Relaxed surfaces of HfGe7Se16 (P-4)

Miller indices refer to the conventional cell with roughly a = 8.2 Å, c = 9.8 Å. A slab's termination, or an adsorbate's site, needn't be the most stable one. Unless it was free, the lattice is the bulk crystal's, which may come from another functional.

A (100) slab (28 Ge, 4 Hf and 64 Se atoms), relaxed in r2SCAN+rVV10 with the first 44 atoms held:
96
Lattice="8.2543 0 0 0 19.4105 0 0 0 31.5086" pbc="T T F"
Se 6.181 3.751 11.629
Se 6.181 13.456 11.629
Se 2.108 8.468 11.657
Se 2.108 18.173 11.657
Se 4.157 1.237 13.646
Se 8.202 1.246 13.566
Ge 6.184 2.466 13.617
Se 4.157 10.943 13.646
Se 8.202 10.952 13.566
Ge 6.184 12.172 13.617
Se 4.126 5.955 13.681
Se 0.05 6.108 13.672
Ge 2.137 7.239 13.684
Se 4.126 15.66 13.681
Se 0.05 15.813 13.672
Ge 2.137 16.944 13.684
Se 6.172 3.597 15.705
Se 2.188 8.459 15.702
Se 6.172 13.302 15.705
Se 2.188 18.164 15.702
Hf 0 0 15.754
Se 2.082 3.597 15.804
Ge 4.127 4.807 15.754
Se 6.066 8.459 15.807
Hf 0 9.705 15.754
Se 2.082 13.302 15.804
Ge 4.127 14.512 15.754
Se 6.066 18.164 15.807
Se 4.129 5.955 17.827
Se 8.205 6.108 17.837
Ge 6.117 7.239 17.825
Se 4.129 15.66 17.827
Se 8.205 15.813 17.837
Ge 6.117 16.944 17.825
Se 0.052 1.246 17.942
Se 4.097 1.237 17.862
Ge 2.071 2.466 17.892
Se 4.097 10.943 17.862
Se 0.052 10.952 17.942
Ge 2.071 12.172 17.892
Se 2.073 3.751 19.88
Se 6.146 8.468 19.852
Se 2.073 13.456 19.88
Se 6.146 18.173 19.852
Se 7.692 17.88 7.335
Se 2.121 13.956 7.749
Se 4.965 6.994 8.14
Se 7.787 9.488 8.098
Se 3.094 4.072 8.154
Se 3.145 16.027 8.491
Se 0.359 1.095 8.782
Hf 1.314 17.976 8.989
Ge 5.974 17.231 9.15
Se 3.729 0.596 9.376
Ge 6.705 7.819 9.484
Se 3.968 10.991 9.514
Ge 2.085 2.452 9.562
Se 0.174 6.105 9.63
Se 8.036 11.314 9.556
Ge 1.989 12.362 9.561
Se 8.033 15.826 9.602
Ge 3.912 5.586 9.855
Se 6.249 18.175 11.496
Ge 0.061 4.861 11.628
Ge 4.097 9.78 11.558
Ge 4.265 19.337 11.621
Se 6.133 8.539 11.662
Se 2.047 13.432 11.67
Ge 0.014 14.618 11.658
Se 1.99 3.464 11.762
Se 6.264 13.17 19.747
Se 6.207 3.727 19.838
Se 2.121 18.244 19.846
Ge 8.241 4.913 19.851
Ge 3.989 9.631 19.888
Ge 8.194 14.566 19.88
Ge 4.158 0.075 19.95
Se 2.006 8.469 20.013
Ge 4.342 15.292 21.654
Ge 6.266 2.657 21.948
Se 0.221 6.121 21.906
Ge 6.17 12.158 21.946
Se 8.08 15.81 21.879
Se 4.286 1.286 21.995
Se 0.218 1.609 21.952
Ge 1.55 17.524 22.025
Se 4.525 10.301 22.133
Ge 2.281 7.525 22.358
Hf 6.94 8.271 22.52
Se 7.895 10.801 22.726
Se 5.109 6.322 23.017
Se 5.16 13.777 23.354
Se 3.289 16.699 23.369
Se 0.467 19.193 23.41
Se 6.134 4.251 23.759
Se 0.562 8.175 24.174

A (100) slab (14 Ge, 2 Hf and 32 Se atoms), relaxed in r2SCAN+rVV10 with the first 24 atoms held:
48
Lattice="8.2543 0 0 0 9.7052 0 0 0 33.5263" pbc="T T F"
Se 4.097 1.237 13.733
Se 4.129 5.955 13.698
Se 8.205 6.108 13.708
Ge 6.117 7.239 13.696
Se 0.052 1.246 13.814
Ge 2.071 2.466 13.763
Se 6.146 8.468 15.723
Ge 4.127 0 15.753
Se 2.073 3.751 15.751
Se 6.181 3.751 15.754
Ge 0 4.898 15.753
Se 2.108 8.468 15.782
Se 8.202 1.246 17.692
Ge 6.184 2.466 17.742
Se 4.157 1.237 17.772
Se 4.126 5.955 17.807
Se 0.05 6.108 17.797
Ge 2.137 7.239 17.809
Se 6.172 3.597 19.83
Se 2.188 8.459 19.827
Hf 0 0 19.88
Se 2.082 3.597 19.93
Ge 4.127 4.807 19.88
Se 6.066 8.459 19.932
Se 6.535 4.8 8.168
Se 0.441 7.996 9.195
Se 0.034 1.503 9.398
Se 3.99 5.97 9.589
Ge 6.976 3.36 9.734
Ge 2.186 7.283 10.393
Hf 0.079 9.637 11.469
Se 2.139 3.612 11.671
Ge 4.194 4.79 11.665
Se 6.046 8.591 11.778
Se 6.068 3.352 11.863
Se 2.307 8.575 12.268
Se 8.195 5.885 21.859
Ge 6.204 7.145 21.895
Se 4.06 1.246 21.986
Se 0 1.368 22.022
Se 4.228 5.851 21.978
Ge 2.042 2.556 22.063
Se 1.678 8.038 23.594
Ge 3.793 9.274 23.583
Se 5.888 8.282 23.988
Se 2.102 3.8 24.058
Ge 0.508 5.646 24.226
Se 2.408 9.521 25.421

A (111) slab (21 Ge, 3 Hf and 48 Se atoms), relaxed in r2SCAN+rVV10 with the first 28 atoms held:
72
Lattice="11.6733 0 0 5.8367 11.3251 0 0 0 30.1805" pbc="T T F"
Se 13.127 11.16 12.502
Se 10.266 5.623 12.556
Se 7.344 11.284 12.593
Se 4.327 5.561 12.677
Se 10.089 2.011 13.742
Se 4.388 1.966 13.835
Se 7.274 7.615 13.823
Se 13.125 7.774 13.856
Ge 2.976 0.163 14.448
Ge 8.698 0.212 14.367
Ge 11.721 5.948 14.4
Ge 5.789 5.889 14.498
Se 13.183 4.186 14.964
Se 10.22 9.664 14.99
Se 7.244 4.108 15.075
Se 16.002 9.803 15.057
Ge 5.837 2.301 15.679
Hf 11.673 2.301 15.679
Ge 8.755 7.924 15.655
Ge 14.592 8.003 15.702
Se 7.286 0.516 16.247
Se 10.236 6.16 16.24
Se 1.584 0.455 16.33
Se 4.385 6.264 16.366
Se 7.29 8.152 17.504
Se 4.43 2.615 17.558
Se 13.181 8.276 17.595
Se 10.163 2.553 17.679
Se 1.885 1.954 7.571
Se 6.648 3.557 8.377
Se 10.119 4.834 8.906
Se 3.67 5.125 8.857
Se 7.141 11.25 8.908
Se 12.852 10.599 8.978
Ge 2.729 3.076 9.42
Se 7.061 7.045 9.736
Se 9.977 1.355 9.751
Ge 8.488 3.265 9.753
Se 13.018 6.97 9.936
Ge 11.785 8.904 10.123
Se 4.475 1.637 10.259
Ge 6.229 9.154 10.314
Hf 5.752 5 10.476
Ge 11.609 5.126 10.689
Ge 14.582 10.915 10.656
Ge 8.767 11.257 10.673
Se 15.686 8.854 11.071
Se 9.74 9.066 11.111
Se 12.994 3.34 11.328
Se 7.533 3.695 11.833
Se 10.084 10.294 18.843
Se 16.066 10.233 18.861
Se 6.949 4.893 19.114
Se 12.68 4.777 19.308
Ge 5.955 2.734 19.415
Ge 8.674 8.504 19.39
Se 7.518 1.008 19.549
Ge 14.585 8.487 19.495
Se 1.593 0.885 19.639
Ge 11.681 2.595 19.565
Ge 3.26 4.497 19.864
Ge 9.088 4.557 20.005
Se 4.262 6.629 20.086
Se 10.067 6.725 20.075
Ge 5.942 10.63 20.626
Hf 11.764 10.777 20.721
Se 4.39 2.477 21.225
Se 7.244 8.772 21.272
Se 13.213 8.82 21.398
Se 10.213 2.372 21.452
Se 11.032 0.362 22.57
Se 5.204 0.65 22.771

A (110) slab (14 Ge, 2 Hf and 32 Se atoms), relaxed in r2SCAN+rVV10 with the first 16 atoms held:
48
Lattice="9.7052 0 0 0 11.6733 0 0 0 26.8038" pbc="T T F"
Ge 2.466 5.789 11.945
Ge 4.898 2.918 12.002
Ge 4.807 8.755 12.002
Ge 2.466 0.047 12.06
Se 1.246 4.327 13.337
Se 3.597 7.274 13.413
Se 8.459 7.421 13.411
Se 8.468 1.449 13.514
Se 3.751 1.451 13.467
Se 6.108 4.329 13.483
Se 5.955 10.22 13.469
Se 1.237 10.266 13.472
Ge 0 0 14.921
Hf 0 5.837 14.921
Ge 7.239 8.812 14.874
Ge 7.239 2.861 14.968
Se 0.817 3.936 7.794
Se 6.577 5.297 7.76
Se 0.709 9.286 7.816
Se 8.815 2.258 7.888
Se 8.592 7.417 7.877
Se 6.956 10.813 7.995
Hf 9.349 11.246 9.09
Ge 7.211 3.633 9.228
Ge 0.037 5.676 9.279
Ge 7.33 8.973 9.415
Se 6.08 1.78 10.255
Se 1.559 7.183 10.261
Se 5.773 7.423 10.283
Se 1.18 1.223 10.453
Se 3.769 4.397 10.572
Se 3.638 10.267 10.626
Se 8.48 4.632 10.934
Se 8.725 9.859 11.08
Se 8.444 10.234 16.332
Se 1.252 1.317 16.4
Se 6.007 1.369 16.4
Se 6.142 7.321 16.396
Se 8.392 4.291 16.451
Se 3.887 4.669 16.504
Se 1.282 7.216 16.533
Se 3.762 10.443 16.486
Ge 4.312 2.626 17.355
Ge 4.429 8.508 17.42
Ge 2.033 11.364 18.116
Ge 2.228 5.621 18.199
Se 3.375 1.612 19.162
Se 3.702 7.431 19.276

A (201) slab (21 Ge, 3 Hf and 48 Se atoms), relaxed in r2SCAN+rVV10 with the first 32 atoms held:
72
Lattice="8.2543 0 0 0 21.0927 0 0 0 28.4725" pbc="T T F"
Ge 6.117 2.621 11.816
Ge 2.137 13.173 11.803
Se 6.172 9.031 12.237
Se 2.082 8.992 12.329
Se 2.073 19.7 12.342
Se 6.181 19.698 12.344
Ge 4.127 10.125 12.756
Ge 0 20.755 12.792
Se 8.202 16.636 13.148
Se 4.157 16.596 13.218
Se 4.097 6.015 13.299
Se 0.052 5.992 13.377
Ge 6.184 17.738 13.671
Ge 2.071 7.134 13.807
Se 2.188 13.506 14.137
Se 2.108 2.936 14.216
Se 6.146 2.959 14.162
Se 6.066 13.465 14.234
Ge 4.127 4.086 14.673
Hf 0 14.632 14.673
Se 4.129 10.37 15.113
Se 4.126 20.923 15.096
Se 0.05 21.068 15.147
Se 8.205 10.507 15.182
Ge 2.137 1.011 15.601
Ge 6.117 11.552 15.614
Se 6.172 17.962 16.035
Se 2.073 7.538 16.14
Se 6.181 7.537 16.142
Se 2.082 17.923 16.127
Ge 0 8.594 16.59
Ge 4.127 19.056 16.554
Se 3.742 3.227 7.419
Se 0.408 5.429 7.954
Se 2.177 0.201 8.568
Ge 4.583 1.165 8.66
Ge 2.177 4.263 8.685
Se 6.172 11.193 8.696
Ge 7.481 13.244 9.206
Se 0.164 8.194 9.425
Se 4.069 18.052 9.412
Se 6.212 15.348 9.81
Ge 2.638 19.705 10.111
Ge 7.267 9.996 10.364
Se 2.155 15.078 10.402
Se 6.103 4.652 10.585
Hf 0.06 5.892 10.721
Ge 4.281 16.085 10.895
Se 2.205 4.439 10.951
Se 4.2 1.48 11.088
Se 4.018 11.927 11.193
Se 8.22 1.576 11.397
Se 8.178 12.162 11.402
Se 8.249 4.204 16.537
Se 4.029 14.713 16.585
Se 4.18 4.608 16.978
Se 0.058 14.998 17.174
Se 5.999 1.654 17.283
Ge 6.422 5.41 17.266
Ge 2.217 15.934 17.423
Se 1.884 11.42 17.505
Se 1.986 1.363 17.945
Se 5.911 11.91 17.945
Ge 3.652 12.841 17.984
Hf 8.076 2.62 18.631
Ge 5.862 0.174 18.948
Se 4.525 19.353 18.935
Se 6.423 4.775 19.67
Se 2.817 16.138 19.716
Se 2.976 13.832 20.112
Se 0.409 4.533 20.279
Se 7.246 0.845 20.595

A (120) slab (42 Ge, 6 Hf and 96 Se atoms), relaxed in r2SCAN+rVV10 with the first 60 atoms held:
144
Lattice="19.4105 0 0 0 18.4571 0 0 0 26.0895" pbc="T T F"
Se 1.237 11.99 11.146
Se 10.943 11.99 11.146
Se 5.955 2.763 11.207
Se 15.66 2.763 11.207
Hf 0 7.383 11.199
Hf 9.705 7.383 11.199
Se 5.955 12.003 11.191
Se 15.66 12.003 11.191
Ge 4.898 16.611 11.199
Ge 14.604 16.611 11.199
Se 1.237 2.775 11.252
Se 10.943 2.775 11.252
Se 3.751 0.008 12.127
Se 13.456 0.008 12.127
Se 8.468 0.053 12.115
Se 18.173 0.053 12.115
Se 3.597 9.268 12.086
Se 13.302 9.268 12.086
Ge 7.239 13.78 12.083
Ge 16.944 13.78 12.083
Ge 2.466 4.575 12.185
Ge 12.172 4.575 12.185
Se 8.459 9.316 12.224
Se 18.164 9.316 12.224
Ge 0 1.846 13.045
Ge 9.705 1.846 13.045
Ge 4.807 11.074 13.045
Ge 14.512 11.074 13.045
Se 6.108 15.653 13.006
Se 15.813 15.653 13.006
Se 1.246 15.791 12.957
Se 10.952 15.791 12.957
Se 1.246 6.358 13.133
Se 10.952 6.358 13.133
Se 6.108 6.496 13.084
Se 15.813 6.496 13.084
Se 8.459 12.832 13.865
Se 18.164 12.832 13.865
Ge 2.466 17.574 13.905
Ge 12.172 17.574 13.905
Se 8.468 3.639 13.974
Se 18.173 3.639 13.974
Se 3.751 3.684 13.962
Se 13.456 3.684 13.962
Ge 7.239 8.369 14.007
Ge 16.944 8.369 14.007
Se 3.597 12.881 14.004
Se 13.302 12.881 14.004
Se 1.237 0.916 14.838
Se 10.943 0.916 14.838
Se 5.955 0.928 14.883
Se 15.66 0.928 14.883
Ge 4.898 5.537 14.89
Ge 14.604 5.537 14.89
Se 5.955 10.146 14.898
Se 15.66 10.146 14.898
Se 1.237 10.158 14.943
Se 10.943 10.158 14.943
Hf 0 14.766 14.89
Hf 9.705 14.766 14.89
Se 1.156 13.354 7.589
Se 15.506 4.247 7.679
Se 5.759 4.319 7.667
Ge 6.065 9.9 7.847
Se 11.004 13.839 7.834
Se 12.655 1.917 8.046
Se 17.647 11.268 8.024
Se 8.274 11.102 8.079
Ge 2.789 15.189 8.113
Se 13.806 10.782 8.337
Se 3.219 1.489 8.44
Se 8.824 1.581 8.433
Se 4.006 11.1 8.481
Se 1.022 16.873 8.633
Se 18.618 1.633 8.659
Se 15.954 9.788 8.717
Se 10.958 0.51 8.851
Ge 6.691 6.068 8.977
Ge 15.966 6.251 9.12
Se 1.311 8.446 9.312
Ge 9.55 12.655 9.299
Ge 4.472 3.273 9.423
Ge 14.199 3.324 9.386
Se 11.055 8.432 9.36
Ge 19.206 12.684 9.373
Ge 11.29 15.711 9.387
Se 6.195 17.59 9.43
Se 15.817 17.646 9.404
Se 5.634 7.985 9.519
Hf 1.252 0.507 9.819
Se 8.651 5.36 9.928
Se 13.502 14.937 9.936
Se 18.137 5.587 9.969
Se 3.386 5.271 10.15
Ge 2.573 10.271 10.184
Ge 12.323 10.292 10.208
Se 8.438 14.589 10.217
Ge 7.354 1.029 10.275
Ge 17.007 1.042 10.255
Se 13.271 5.366 10.252
Se 18.175 14.646 10.282
Se 3.708 14.766 10.408
Se 13.413 7.383 15.681
Ge 7.302 2.649 15.834
Ge 17.059 2.663 15.814
Se 8.47 7.502 15.808
Se 3.566 16.782 15.838
Se 18.143 7.56 15.872
Ge 2.618 11.857 15.881
Ge 12.278 11.878 15.906
Se 13.091 16.878 15.939
Se 8.431 16.562 16.121
Se 3.797 7.212 16.153
Se 18.356 16.788 16.162
Hf 10.958 3.184 16.271
Se 15.339 14.163 16.57
Ge 4.494 0.367 16.704
Ge 14.178 0.418 16.666
Se 6.112 4.502 16.685
Se 15.9 4.559 16.659
Ge 1.584 6.438 16.702
Ge 9.501 9.464 16.717
Se 1.35 13.717 16.73
Ge 19.255 9.494 16.79
Se 11.016 13.703 16.778
Ge 6.261 15.898 16.969
Ge 16.397 16.08 17.112
Se 1.253 3.181 17.238
Se 8.912 2.059 17.43
Se 6.249 12.36 17.373
Se 10.728 5.275 17.456
Se 12.924 2.202 17.65
Se 13.711 11.049 17.609
Se 18.529 2.111 17.657
Se 4.101 11.366 17.752
Se 2.95 1.775 18.043
Ge 12.494 6.96 17.976
Se 17.979 11.047 18.01
Se 7.942 10.881 18.065
Ge 15.771 12.249 18.242
Se 1.299 8.31 18.256
Se 15.464 17.829 18.423
Se 5.801 17.902 18.411
Se 10.862 8.795 18.5
